Relaxed structures from a DFT study of these cases:
- a single Mo adatom on Ir(111)
- a 2-atom Mo cluster on Ir(111)
- a 3-atom Mo cluster on Ir(111)
- a 4-atom Mo cluster on Ir(111)
- a 5-atom Mo cluster on Ir(111)
- a 6-atom Mo cluster on Ir(111)

They can include metastable forms and reference structures, such as a clean host or a free molecule. Learned potentials proposed many of the starting structures, and made any amorphous part.

A slab (Ir64Mo), relaxed in r2SCAN+rVV10 with the first 32 atoms held:
65
Lattice="10.8442 0 0 5.4221 9.3913 0 0 0 25.1" pbc="T T F"
Ir 1.356 0.783 2
Ir 4.067 0.783 2
Ir 6.778 0.783 2
Ir 9.489 0.783 2
Ir 2.711 3.13 2
Ir 5.422 3.13 2
Ir 8.133 3.13 2
Ir 10.844 3.13 2
Ir 4.067 5.478 2
Ir 6.778 5.478 2
Ir 9.489 5.478 2
Ir 12.2 5.478 2
Ir 5.422 7.826 2
Ir 8.133 7.826 2
Ir 10.844 7.826 2
Ir 13.555 7.826 2
Ir 2.711 1.565 4.214
Ir 5.422 1.565 4.214
Ir 8.133 1.565 4.214
Ir 10.844 1.565 4.214
Ir 4.067 3.913 4.214
Ir 6.778 3.913 4.214
Ir 9.489 3.913 4.214
Ir 12.2 3.913 4.214
Ir 5.422 6.261 4.214
Ir 8.133 6.261 4.214
Ir 10.844 6.261 4.214
Ir 13.555 6.261 4.214
Ir 6.778 8.609 4.214
Ir 9.489 8.609 4.214
Ir 12.2 8.609 4.214
Ir 14.911 8.609 4.214
Ir 2.711 0.003 6.385
Ir 4.062 2.357 6.394
Ir 6.768 2.353 6.389
Ir 9.498 2.353 6.389
Ir 12.204 2.357 6.393
Ir 2.711 4.696 6.407
Ir 5.412 4.694 6.393
Ir 8.133 4.698 6.397
Ir 10.855 4.694 6.393
Ir 6.775 7.042 6.385
Ir 9.491 7.042 6.385
Ir 12.206 7.035 6.394
Ir 14.904 7.035 6.393
Ir 5.425 9.39 6.397
Ir 10.842 9.39 6.397
Ir 13.555 9.381 6.389
Ir 1.353 0.77 8.567
Ir 4.068 0.77 8.567
Ir 6.783 0.786 8.564
Ir 9.483 0.786 8.564
Ir 5.451 3.113 8.571
Ir 8.133 3.124 8.564
Ir 10.815 3.114 8.571
Ir 6.79 5.483 8.566
Ir 9.477 5.483 8.567
Ir 5.432 7.834 8.567
Ir 8.133 7.826 8.558
Ir 10.834 7.834 8.567
Ir 13.555 7.86 8.571
Ir 2.711 3.01 8.678
Ir 4.171 5.538 8.678
Ir 12.096 5.538 8.678
Mo 2.711 4.695 10.31

A slab (Ir64Mo), relaxed in RPBE with the first 32 atoms held:
65
Lattice="10.9924 0 0 5.4962 9.5197 0 0 0 25.4431" pbc="T T F"
Ir 1.375 0.794 2.027
Ir 4.122 0.794 2.027
Ir 6.871 0.794 2.027
Ir 9.619 0.794 2.027
Ir 2.748 3.173 2.027
Ir 5.496 3.173 2.027
Ir 8.244 3.173 2.027
Ir 10.992 3.173 2.027
Ir 4.122 5.553 2.027
Ir 6.871 5.553 2.027
Ir 9.619 5.553 2.027
Ir 12.367 5.553 2.027
Ir 5.496 7.933 2.027
Ir 8.244 7.933 2.027
Ir 10.992 7.933 2.027
Ir 13.74 7.933 2.027
Ir 2.748 1.586 4.272
Ir 5.496 1.586 4.272
Ir 8.244 1.586 4.272
Ir 10.992 1.586 4.272
Ir 4.122 3.966 4.272
Ir 6.871 3.966 4.272
Ir 9.619 3.966 4.272
Ir 12.367 3.966 4.272
Ir 5.496 6.347 4.272
Ir 8.244 6.347 4.272
Ir 10.992 6.347 4.272
Ir 13.74 6.347 4.272
Ir 6.871 8.727 4.272
Ir 9.619 8.727 4.272
Ir 12.367 8.727 4.272
Ir 15.115 8.727 4.272
Ir 2.748 0.004 6.469
Ir 4.118 2.391 6.478
Ir 6.861 2.385 6.472
Ir 9.628 2.385 6.472
Ir 12.371 2.39 6.478
Ir 2.748 4.76 6.49
Ir 5.485 4.759 6.478
Ir 8.244 4.763 6.48
Ir 11.004 4.759 6.478
Ir 6.867 7.138 6.469
Ir 9.622 7.138 6.469
Ir 12.373 7.131 6.478
Ir 15.108 7.131 6.478
Ir 5.499 9.518 6.481
Ir 10.99 9.518 6.481
Ir 13.741 9.509 6.472
Ir 1.373 0.78 8.68
Ir 4.124 0.78 8.68
Ir 6.876 0.797 8.676
Ir 9.613 0.797 8.676
Ir 5.529 3.155 8.684
Ir 8.244 3.167 8.676
Ir 10.96 3.154 8.684
Ir 6.882 5.558 8.68
Ir 9.606 5.558 8.68
Ir 5.507 7.941 8.68
Ir 8.244 7.933 8.671
Ir 10.982 7.941 8.68
Ir 13.741 7.97 8.684
Ir 2.748 3.048 8.799
Ir 4.231 5.616 8.799
Ir 12.258 5.616 8.799
Mo 2.748 4.76 10.441

A slab (Ir64Mo), relaxed in PBEsol with the first 32 atoms held:
65
Lattice="10.834 0 0 5.417 9.3825 0 0 0 25.0764" pbc="T T F"
Ir 1.355 0.782 1.998
Ir 4.063 0.782 1.998
Ir 6.772 0.782 1.998
Ir 9.48 0.782 1.998
Ir 2.708 3.127 1.998
Ir 5.417 3.127 1.998
Ir 8.125 3.127 1.998
Ir 10.834 3.127 1.998
Ir 4.063 5.473 1.998
Ir 6.772 5.473 1.998
Ir 9.48 5.473 1.998
Ir 12.188 5.473 1.998
Ir 5.417 7.819 1.998
Ir 8.125 7.819 1.998
Ir 10.834 7.819 1.998
Ir 13.542 7.819 1.998
Ir 2.708 1.564 4.21
Ir 5.417 1.564 4.21
Ir 8.125 1.564 4.21
Ir 10.834 1.564 4.21
Ir 4.063 3.909 4.21
Ir 6.772 3.909 4.21
Ir 9.48 3.909 4.21
Ir 12.189 3.909 4.21
Ir 5.417 6.255 4.21
Ir 8.125 6.255 4.21
Ir 10.834 6.255 4.21
Ir 13.542 6.255 4.21
Ir 6.772 8.601 4.21
Ir 9.48 8.601 4.21
Ir 12.188 8.601 4.21
Ir 14.897 8.601 4.21
Ir 2.709 0.003 6.382
Ir 4.06 2.355 6.389
Ir 6.764 2.35 6.385
Ir 9.488 2.35 6.385
Ir 12.191 2.354 6.389
Ir 2.709 4.691 6.401
Ir 5.408 4.69 6.389
Ir 8.126 4.693 6.392
Ir 10.843 4.689 6.389
Ir 6.769 7.035 6.382
Ir 9.482 7.035 6.382
Ir 12.194 7.03 6.389
Ir 14.891 7.03 6.389
Ir 5.419 9.381 6.392
Ir 10.832 9.382 6.392
Ir 13.543 9.374 6.385
Ir 8.126 7.819 8.55
Ir 1.353 0.769 8.557
Ir 4.065 0.769 8.558
Ir 6.777 0.785 8.555
Ir 9.474 0.785 8.555
Ir 5.445 3.111 8.565
Ir 8.126 3.121 8.555
Ir 10.806 3.111 8.565
Ir 6.784 5.478 8.557
Ir 9.468 5.478 8.557
Ir 5.428 7.827 8.557
Ir 10.823 7.827 8.557
Ir 13.543 7.851 8.565
Ir 2.709 3.009 8.66
Ir 4.166 5.533 8.661
Ir 12.085 5.533 8.661
Mo 2.708 4.691 10.298

A slab (Ir64Mo2, net moment 1.1 μB), relaxed in r2SCAN+rVV10 with the first 32 atoms held:
66
Lattice="10.8442 0 0 5.4221 9.3913 0 0 0 25.1" pbc="T T F"
Ir 1.356 0.783 2
Ir 4.067 0.783 2
Ir 6.778 0.783 2
Ir 9.489 0.783 2
Ir 2.711 3.13 2
Ir 5.422 3.13 2
Ir 8.133 3.13 2
Ir 10.844 3.13 2
Ir 4.067 5.478 2
Ir 6.778 5.478 2
Ir 9.489 5.478 2
Ir 12.2 5.478 2
Ir 5.422 7.826 2
Ir 8.133 7.826 2
Ir 10.844 7.826 2
Ir 13.555 7.826 2
Ir 2.711 1.565 4.214
Ir 5.422 1.565 4.214
Ir 8.133 1.565 4.214
Ir 10.844 1.565 4.214
Ir 4.067 3.913 4.214
Ir 6.778 3.913 4.214
Ir 9.489 3.913 4.214
Ir 12.2 3.913 4.214
Ir 5.422 6.261 4.214
Ir 8.133 6.261 4.214
Ir 10.844 6.261 4.214
Ir 13.555 6.261 4.214
Ir 6.778 8.609 4.214
Ir 9.489 8.609 4.214
Ir 12.2 8.609 4.214
Ir 14.911 8.609 4.214
Ir 8.138 0.007 6.389
Ir 10.838 0.012 6.406
Ir 4.067 2.355 6.392
Ir 6.788 2.353 6.392
Ir 9.486 2.355 6.396
Ir 12.186 2.351 6.391
Ir 5.43 4.696 6.389
Ir 8.138 4.69 6.396
Ir 10.833 4.689 6.39
Ir 13.551 4.696 6.394
Ir 4.069 7.045 6.386
Ir 6.785 7.033 6.406
Ir 9.485 7.03 6.391
Ir 12.198 7.04 6.394
Ir 8.125 9.386 6.388
Ir 10.851 9.388 6.392
Ir 1.372 0.765 8.571
Ir 4.06 0.779 8.56
Ir 6.748 0.765 8.56
Ir 2.728 3.126 8.569
Ir 5.393 3.114 8.56
Ir 8.047 3.081 8.624
Ir 4.075 5.479 8.563
Ir 12.236 5.499 8.567
Ir 5.414 7.822 8.569
Ir 8.126 7.849 8.571
Ir 10.849 7.842 8.569
Ir 13.56 7.833 8.563
Ir 9.48 0.726 8.652
Ir 10.949 3.18 8.7
Ir 6.724 5.499 8.652
Ir 9.585 5.544 8.699
Mo 9.607 2.533 10.487
Mo 8.351 4.709 10.487

A slab (Ir64Mo2), relaxed in RPBE with the first 32 atoms held:
66
Lattice="10.9924 0 0 5.4962 9.5197 0 0 0 25.4431" pbc="T T F"
Ir 1.375 0.794 2.027
Ir 4.122 0.794 2.027
Ir 6.871 0.794 2.027
Ir 9.619 0.794 2.027
Ir 2.748 3.173 2.027
Ir 5.496 3.173 2.027
Ir 8.244 3.173 2.027
Ir 10.992 3.173 2.027
Ir 4.122 5.553 2.027
Ir 6.871 5.553 2.027
Ir 9.619 5.553 2.027
Ir 12.367 5.553 2.027
Ir 5.496 7.933 2.027
Ir 8.244 7.933 2.027
Ir 10.992 7.933 2.027
Ir 13.74 7.933 2.027
Ir 2.748 1.586 4.272
Ir 5.496 1.586 4.272
Ir 8.244 1.586 4.272
Ir 10.992 1.586 4.272
Ir 4.122 3.966 4.272
Ir 6.871 3.966 4.272
Ir 9.619 3.966 4.272
Ir 12.367 3.966 4.272
Ir 5.496 6.347 4.272
Ir 8.244 6.347 4.272
Ir 10.992 6.347 4.272
Ir 13.74 6.347 4.272
Ir 6.871 8.727 4.272
Ir 9.619 8.727 4.272
Ir 12.367 8.727 4.272
Ir 15.115 8.727 4.272
Ir 8.251 0.008 6.477
Ir 10.987 0.013 6.489
Ir 4.122 2.388 6.475
Ir 6.876 2.383 6.473
Ir 9.616 2.387 6.482
Ir 12.354 2.383 6.476
Ir 5.506 4.762 6.476
Ir 8.249 4.754 6.482
Ir 10.982 4.753 6.473
Ir 13.738 4.761 6.478
Ir 4.126 7.142 6.47
Ir 6.878 7.128 6.49
Ir 9.615 7.126 6.477
Ir 12.366 7.137 6.478
Ir 8.238 9.516 6.469
Ir 10.999 9.515 6.475
Ir 1.391 0.774 8.681
Ir 4.114 0.789 8.672
Ir 6.842 0.773 8.673
Ir 8.153 3.121 8.732
Ir 2.756 3.169 8.682
Ir 5.464 3.159 8.673
Ir 4.137 5.555 8.675
Ir 12.406 5.576 8.676
Ir 5.488 7.931 8.68
Ir 10.992 7.942 8.682
Ir 13.748 7.945 8.675
Ir 8.236 7.957 8.681
Ir 9.619 0.753 8.751
Ir 11.082 3.228 8.812
Ir 6.833 5.574 8.752
Ir 9.713 5.602 8.812
Mo 9.683 2.665 10.695
Mo 8.521 4.681 10.694

A slab (Ir64Mo2), relaxed in PBEsol with the first 32 atoms held:
66
Lattice="10.834 0 0 5.417 9.3825 0 0 0 25.0764" pbc="T T F"
Ir 1.355 0.782 1.998
Ir 4.063 0.782 1.998
Ir 6.772 0.782 1.998
Ir 9.48 0.782 1.998
Ir 2.708 3.127 1.998
Ir 5.417 3.127 1.998
Ir 8.125 3.127 1.998
Ir 10.834 3.127 1.998
Ir 4.063 5.473 1.998
Ir 6.772 5.473 1.998
Ir 9.48 5.473 1.998
Ir 12.188 5.473 1.998
Ir 5.417 7.819 1.998
Ir 8.125 7.819 1.998
Ir 10.834 7.819 1.998
Ir 13.542 7.819 1.998
Ir 2.708 1.564 4.21
Ir 5.417 1.564 4.21
Ir 8.125 1.564 4.21
Ir 10.834 1.564 4.21
Ir 4.063 3.909 4.21
Ir 6.772 3.909 4.21
Ir 9.48 3.909 4.21
Ir 12.189 3.909 4.21
Ir 5.417 6.255 4.21
Ir 8.125 6.255 4.21
Ir 10.834 6.255 4.21
Ir 13.542 6.255 4.21
Ir 6.772 8.601 4.21
Ir 9.48 8.601 4.21
Ir 12.188 8.601 4.21
Ir 14.897 8.601 4.21
Ir 8.131 0.007 6.388
Ir 10.829 0.011 6.401
Ir 6.774 2.347 6.381
Ir 12.177 2.348 6.39
Ir 4.062 2.351 6.387
Ir 9.478 2.352 6.393
Ir 2.708 4.692 6.389
Ir 5.426 4.692 6.388
Ir 8.13 4.686 6.393
Ir 10.825 4.686 6.387
Ir 4.066 7.039 6.383
Ir 6.778 7.027 6.401
Ir 9.476 7.026 6.39
Ir 12.188 7.036 6.389
Ir 8.119 9.379 6.382
Ir 10.839 9.379 6.387
Ir 9.478 0.74 8.624
Ir 1.37 0.765 8.56
Ir 4.055 0.777 8.552
Ir 6.745 0.762 8.552
Ir 2.716 3.124 8.558
Ir 5.387 3.115 8.552
Ir 8.039 3.078 8.596
Ir 4.073 5.475 8.553
Ir 6.735 5.493 8.624
Ir 12.223 5.493 8.555
Ir 5.412 7.816 8.559
Ir 8.119 7.84 8.56
Ir 10.835 7.827 8.558
Ir 13.549 7.827 8.554
Ir 10.92 3.178 8.672
Ir 9.567 5.522 8.672
Mo 9.542 2.609 10.534
Mo 8.385 4.613 10.534

A slab (Ir64Mo3), relaxed in r2SCAN+rVV10 with the first 32 atoms held:
67
Lattice="10.8442 0 0 5.4221 9.3913 0 0 0 25.1" pbc="T T F"
Ir 1.356 0.783 2
Ir 4.067 0.783 2
Ir 6.778 0.783 2
Ir 9.489 0.783 2
Ir 2.711 3.13 2
Ir 5.422 3.13 2
Ir 8.133 3.13 2
Ir 10.844 3.13 2
Ir 4.067 5.478 2
Ir 6.778 5.478 2
Ir 9.489 5.478 2
Ir 12.2 5.478 2
Ir 5.422 7.826 2
Ir 8.133 7.826 2
Ir 10.844 7.826 2
Ir 13.555 7.826 2
Ir 2.711 1.565 4.214
Ir 5.422 1.565 4.214
Ir 8.133 1.565 4.214
Ir 10.844 1.565 4.214
Ir 4.067 3.913 4.214
Ir 6.778 3.913 4.214
Ir 9.489 3.913 4.214
Ir 12.2 3.913 4.214
Ir 5.422 6.261 4.214
Ir 8.133 6.261 4.214
Ir 10.844 6.261 4.214
Ir 13.555 6.261 4.214
Ir 6.778 8.609 4.214
Ir 9.489 8.609 4.214
Ir 12.2 8.609 4.214
Ir 14.911 8.609 4.214
Ir 8.133 0.007 6.395
Ir 10.843 0.007 6.395
Ir 4.066 2.354 6.387
Ir 6.797 2.359 6.408
Ir 9.489 2.355 6.388
Ir 12.179 2.358 6.406
Ir 5.429 4.692 6.395
Ir 8.139 4.692 6.388
Ir 10.837 4.691 6.387
Ir 13.547 4.691 6.395
Ir 6.783 7.039 6.395
Ir 9.487 7.021 6.406
Ir 12.192 7.039 6.395
Ir 14.909 7.043 6.385
Ir 8.127 9.388 6.388
Ir 10.849 9.388 6.387
Ir 9.489 0.728 8.622
Ir 1.372 0.763 8.569
Ir 4.068 0.783 8.561
Ir 6.762 0.763 8.569
Ir 2.735 3.125 8.568
Ir 5.397 3.126 8.569
Ir 4.066 5.481 8.564
Ir 6.731 5.505 8.622
Ir 12.244 5.504 8.621
Ir 5.419 7.824 8.565
Ir 10.852 7.85 8.568
Ir 13.557 7.824 8.564
Ir 8.124 7.851 8.569
Ir 8.079 3.099 8.669
Ir 10.9 3.096 8.671
Ir 9.487 5.545 8.671
Mo 10.717 4.622 10.65
Mo 9.487 2.492 10.651
Mo 8.257 4.622 10.651

A slab (Ir64Mo3), relaxed in RPBE with the first 32 atoms held:
67
Lattice="10.9924 0 0 5.4962 9.5197 0 0 0 25.4431" pbc="T T F"
Ir 1.375 0.794 2.027
Ir 4.122 0.794 2.027
Ir 6.871 0.794 2.027
Ir 9.619 0.794 2.027
Ir 2.748 3.173 2.027
Ir 5.496 3.173 2.027
Ir 8.244 3.173 2.027
Ir 10.992 3.173 2.027
Ir 4.122 5.553 2.027
Ir 6.871 5.553 2.027
Ir 9.619 5.553 2.027
Ir 12.367 5.553 2.027
Ir 5.496 7.933 2.027
Ir 8.244 7.933 2.027
Ir 10.992 7.933 2.027
Ir 13.74 7.933 2.027
Ir 2.748 1.586 4.272
Ir 5.496 1.586 4.272
Ir 8.244 1.586 4.272
Ir 10.992 1.586 4.272
Ir 4.122 3.966 4.272
Ir 6.871 3.966 4.272
Ir 9.619 3.966 4.272
Ir 12.367 3.966 4.272
Ir 5.496 6.347 4.272
Ir 8.244 6.347 4.272
Ir 10.992 6.347 4.272
Ir 13.74 6.347 4.272
Ir 6.871 8.727 4.272
Ir 9.619 8.727 4.272
Ir 12.367 8.727 4.272
Ir 15.115 8.727 4.272
Ir 8.246 0.009 6.48
Ir 10.991 0.009 6.48
Ir 4.122 2.387 6.47
Ir 6.891 2.392 6.493
Ir 9.618 2.388 6.472
Ir 12.346 2.392 6.494
Ir 5.504 4.757 6.479
Ir 8.251 4.756 6.472
Ir 10.986 4.756 6.472
Ir 13.733 4.757 6.479
Ir 4.123 7.14 6.47
Ir 6.877 7.135 6.48
Ir 9.619 7.115 6.494
Ir 12.36 7.135 6.479
Ir 8.239 9.517 6.47
Ir 10.998 9.516 6.47
Ir 9.618 0.742 8.737
Ir 1.392 0.773 8.681
Ir 4.122 0.793 8.673
Ir 6.852 0.772 8.681
Ir 2.775 3.168 8.681
Ir 5.469 3.168 8.681
Ir 4.122 5.557 8.676
Ir 6.825 5.579 8.737
Ir 12.412 5.58 8.737
Ir 5.493 7.931 8.677
Ir 13.744 7.931 8.676
Ir 8.235 7.959 8.681
Ir 11.002 7.959 8.681
Ir 8.183 3.138 8.797
Ir 11.053 3.139 8.797
Ir 9.619 5.622 8.796
Mo 9.619 2.539 10.799
Mo 8.382 4.682 10.799
Mo 10.856 4.681 10.799

A slab (Ir64Mo3), relaxed in PBEsol with the first 32 atoms held:
67
Lattice="10.834 0 0 5.417 9.3825 0 0 0 25.0764" pbc="T T F"
Ir 1.355 0.782 1.998
Ir 4.063 0.782 1.998
Ir 6.772 0.782 1.998
Ir 9.48 0.782 1.998
Ir 2.708 3.127 1.998
Ir 5.417 3.127 1.998
Ir 8.125 3.127 1.998
Ir 10.834 3.127 1.998
Ir 4.063 5.473 1.998
Ir 6.772 5.473 1.998
Ir 9.48 5.473 1.998
Ir 12.188 5.473 1.998
Ir 5.417 7.819 1.998
Ir 8.125 7.819 1.998
Ir 10.834 7.819 1.998
Ir 13.542 7.819 1.998
Ir 2.708 1.564 4.21
Ir 5.417 1.564 4.21
Ir 8.125 1.564 4.21
Ir 10.834 1.564 4.21
Ir 4.063 3.909 4.21
Ir 6.772 3.909 4.21
Ir 9.48 3.909 4.21
Ir 12.189 3.909 4.21
Ir 5.417 6.255 4.21
Ir 8.125 6.255 4.21
Ir 10.834 6.255 4.21
Ir 13.542 6.255 4.21
Ir 6.772 8.601 4.21
Ir 9.48 8.601 4.21
Ir 12.188 8.601 4.21
Ir 14.897 8.601 4.21
Ir 8.127 0.007 6.391
Ir 10.833 0.008 6.391
Ir 4.063 2.352 6.382
Ir 6.787 2.355 6.4
Ir 9.479 2.353 6.384
Ir 12.173 2.355 6.401
Ir 5.424 4.688 6.391
Ir 8.132 4.687 6.384
Ir 10.828 4.688 6.384
Ir 13.536 4.689 6.391
Ir 4.063 7.037 6.382
Ir 6.778 7.032 6.391
Ir 9.48 7.019 6.401
Ir 12.183 7.032 6.391
Ir 8.121 9.38 6.382
Ir 10.839 9.38 6.382
Ir 9.48 0.732 8.611
Ir 1.371 0.763 8.561
Ir 4.062 0.782 8.551
Ir 6.754 0.762 8.56
Ir 2.734 3.123 8.56
Ir 5.392 3.123 8.56
Ir 4.063 5.477 8.556
Ir 6.728 5.498 8.611
Ir 12.232 5.498 8.612
Ir 5.414 7.817 8.556
Ir 8.117 7.842 8.561
Ir 10.842 7.843 8.561
Ir 13.546 7.817 8.556
Ir 8.067 3.094 8.658
Ir 10.892 3.095 8.658
Ir 9.48 5.539 8.658
Mo 9.48 2.492 10.635
Mo 8.253 4.618 10.635
Mo 10.708 4.618 10.635

A slab (Ir64Mo4, net moment 0.4 μB), relaxed in r2SCAN+rVV10 with the first 32 atoms held:
68
Lattice="10.8442 0 0 5.4221 9.3913 0 0 0 25.1" pbc="T T F"
Ir 1.356 0.783 2
Ir 4.067 0.783 2
Ir 6.778 0.783 2
Ir 9.489 0.783 2
Ir 2.711 3.13 2
Ir 5.422 3.13 2
Ir 8.133 3.13 2
Ir 10.844 3.13 2
Ir 4.067 5.478 2
Ir 6.778 5.478 2
Ir 9.489 5.478 2
Ir 12.2 5.478 2
Ir 5.422 7.826 2
Ir 8.133 7.826 2
Ir 10.844 7.826 2
Ir 13.555 7.826 2
Ir 2.711 1.565 4.214
Ir 5.422 1.565 4.214
Ir 8.133 1.565 4.214
Ir 10.844 1.565 4.214
Ir 4.067 3.913 4.214
Ir 6.778 3.913 4.214
Ir 9.489 3.913 4.214
Ir 12.2 3.913 4.214
Ir 5.422 6.261 4.214
Ir 8.133 6.261 4.214
Ir 10.844 6.261 4.214
Ir 13.555 6.261 4.214
Ir 6.778 8.609 4.214
Ir 9.489 8.609 4.214
Ir 12.2 8.609 4.214
Ir 14.911 8.609 4.214
Ir 2.707 0.002 6.396
Ir 5.422 0.005 6.388
Ir 8.142 0.01 6.397
Ir 10.833 0.006 6.404
Ir 6.778 2.347 6.378
Ir 9.486 2.349 6.386
Ir 4.072 2.36 6.409
Ir 12.189 2.354 6.402
Ir 2.719 4.693 6.401
Ir 5.427 4.693 6.389
Ir 8.134 4.695 6.378
Ir 10.84 4.682 6.397
Ir 4.073 7.038 6.401
Ir 6.769 7.032 6.409
Ir 9.484 7.041 6.388
Ir 12.202 7.042 6.393
Ir 8.123 3.136 8.545
Ir 6.757 0.701 8.62
Ir 1.362 0.778 8.58
Ir 4.045 0.774 8.57
Ir 2.686 3.132 8.578
Ir 4.06 5.481 8.65
Ir 9.549 5.537 8.62
Ir 12.213 5.482 8.566
Ir 5.408 7.845 8.578
Ir 8.129 7.847 8.57
Ir 10.84 7.828 8.565
Ir 13.557 7.812 8.566
Ir 9.478 0.746 8.665
Ir 5.376 3.091 8.652
Ir 10.868 3.157 8.666
Ir 6.787 5.536 8.654
Mo 6.866 2.303 10.643
Mo 9.385 2.424 10.634
Mo 8.23 4.643 10.644
Mo 5.732 4.514 10.691

A slab (Ir64Mo4), relaxed in r2SCAN+rVV10 with the first 32 atoms held:
68
Lattice="10.8442 0 0 5.4221 9.3913 0 0 0 25.1" pbc="T T F"
Ir 1.356 0.783 2
Ir 4.067 0.783 2
Ir 6.778 0.783 2
Ir 9.489 0.783 2
Ir 2.711 3.13 2
Ir 5.422 3.13 2
Ir 8.133 3.13 2
Ir 10.844 3.13 2
Ir 4.067 5.478 2
Ir 6.778 5.478 2
Ir 9.489 5.478 2
Ir 12.2 5.478 2
Ir 5.422 7.826 2
Ir 8.133 7.826 2
Ir 10.844 7.826 2
Ir 13.555 7.826 2
Ir 2.711 1.565 4.214
Ir 5.422 1.565 4.214
Ir 8.133 1.565 4.214
Ir 10.844 1.565 4.214
Ir 4.067 3.913 4.214
Ir 6.778 3.913 4.214
Ir 9.489 3.913 4.214
Ir 12.2 3.913 4.214
Ir 5.422 6.261 4.214
Ir 8.133 6.261 4.214
Ir 10.844 6.261 4.214
Ir 13.555 6.261 4.214
Ir 6.778 8.609 4.214
Ir 9.489 8.609 4.214
Ir 12.2 8.609 4.214
Ir 14.911 8.609 4.214
Ir 0.004 0.005 6.383
Ir 8.129 0.005 6.383
Ir 4.067 2.354 6.392
Ir 6.805 2.364 6.421
Ir 9.489 2.355 6.402
Ir 12.172 2.364 6.421
Ir 2.709 4.69 6.383
Ir 5.425 4.69 6.383
Ir 8.139 4.692 6.402
Ir 10.838 4.692 6.402
Ir 4.066 7.043 6.379
Ir 6.784 7.044 6.383
Ir 9.489 7.012 6.421
Ir 12.193 7.044 6.383
Ir 8.127 9.388 6.392
Ir 10.85 9.388 6.392
Ir 9.489 0.677 8.608
Ir 1.374 0.76 8.576
Ir 4.067 0.783 8.562
Ir 6.759 0.76 8.576
Ir 2.74 3.125 8.576
Ir 5.393 3.126 8.576
Ir 4.066 5.479 8.56
Ir 6.686 5.531 8.608
Ir 12.291 5.531 8.608
Ir 5.421 7.825 8.56
Ir 13.556 7.825 8.56
Ir 8.123 7.854 8.576
Ir 10.854 7.854 8.576
Ir 8.057 3.087 8.708
Ir 10.92 3.087 8.708
Ir 9.489 5.565 8.708
Mo 9.488 2.271 10.561
Mo 8.066 4.734 10.561
Mo 10.911 4.734 10.561
Mo 9.488 3.913 12.324

A slab (Ir64Mo4), relaxed in r2SCAN+rVV10 with the first 32 atoms held:
68
Lattice="10.8442 0 0 5.4221 9.3913 0 0 0 25.1" pbc="T T F"
Ir 1.356 0.783 2
Ir 4.067 0.783 2
Ir 6.778 0.783 2
Ir 9.489 0.783 2
Ir 2.711 3.13 2
Ir 5.422 3.13 2
Ir 8.133 3.13 2
Ir 10.844 3.13 2
Ir 4.067 5.478 2
Ir 6.778 5.478 2
Ir 9.489 5.478 2
Ir 12.2 5.478 2
Ir 5.422 7.826 2
Ir 8.133 7.826 2
Ir 10.844 7.826 2
Ir 13.555 7.826 2
Ir 2.711 1.565 4.214
Ir 5.422 1.565 4.214
Ir 8.133 1.565 4.214
Ir 10.844 1.565 4.214
Ir 4.067 3.913 4.214
Ir 6.778 3.913 4.214
Ir 9.489 3.913 4.214
Ir 12.2 3.913 4.214
Ir 5.422 6.261 4.214
Ir 8.133 6.261 4.214
Ir 10.844 6.261 4.214
Ir 13.555 6.261 4.214
Ir 6.778 8.609 4.214
Ir 9.489 8.609 4.214
Ir 12.2 8.609 4.214
Ir 14.911 8.609 4.214
Ir 8.132 0.001 6.406
Ir 1.355 2.348 6.392
Ir 4.073 2.346 6.405
Ir 6.78 2.343 6.386
Ir 9.489 2.35 6.377
Ir 5.428 4.694 6.39
Ir 8.133 4.696 6.403
Ir 10.842 4.694 6.377
Ir 13.563 4.712 6.42
Ir 6.782 7.039 6.39
Ir 9.494 7.043 6.386
Ir 12.198 7.044 6.406
Ir 14.909 7.045 6.388
Ir 8.138 9.386 6.406
Ir 10.86 9.382 6.415
Ir 16.255 9.376 6.42
Ir 1.377 0.796 8.575
Ir 4.054 0.789 8.588
Ir 2.71 3.105 8.575
Ir 5.441 3.108 8.567
Ir 8.133 3.123 8.559
Ir 10.835 3.135 8.561
Ir 4.069 5.45 8.645
Ir 6.77 5.483 8.618
Ir 9.495 5.482 8.559
Ir 5.447 7.838 8.646
Ir 8.162 7.821 8.567
Ir 6.788 0.822 8.696
Ir 9.517 0.831 8.651
Ir 12.172 5.428 8.651
Ir 10.815 7.795 8.698
Mo 13.566 7.819 8.652
Mo 13.535 6.292 10.643
Mo 12.208 8.605 10.624
Mo 14.871 8.611 10.644
Ir 5.214 6.381 10.749
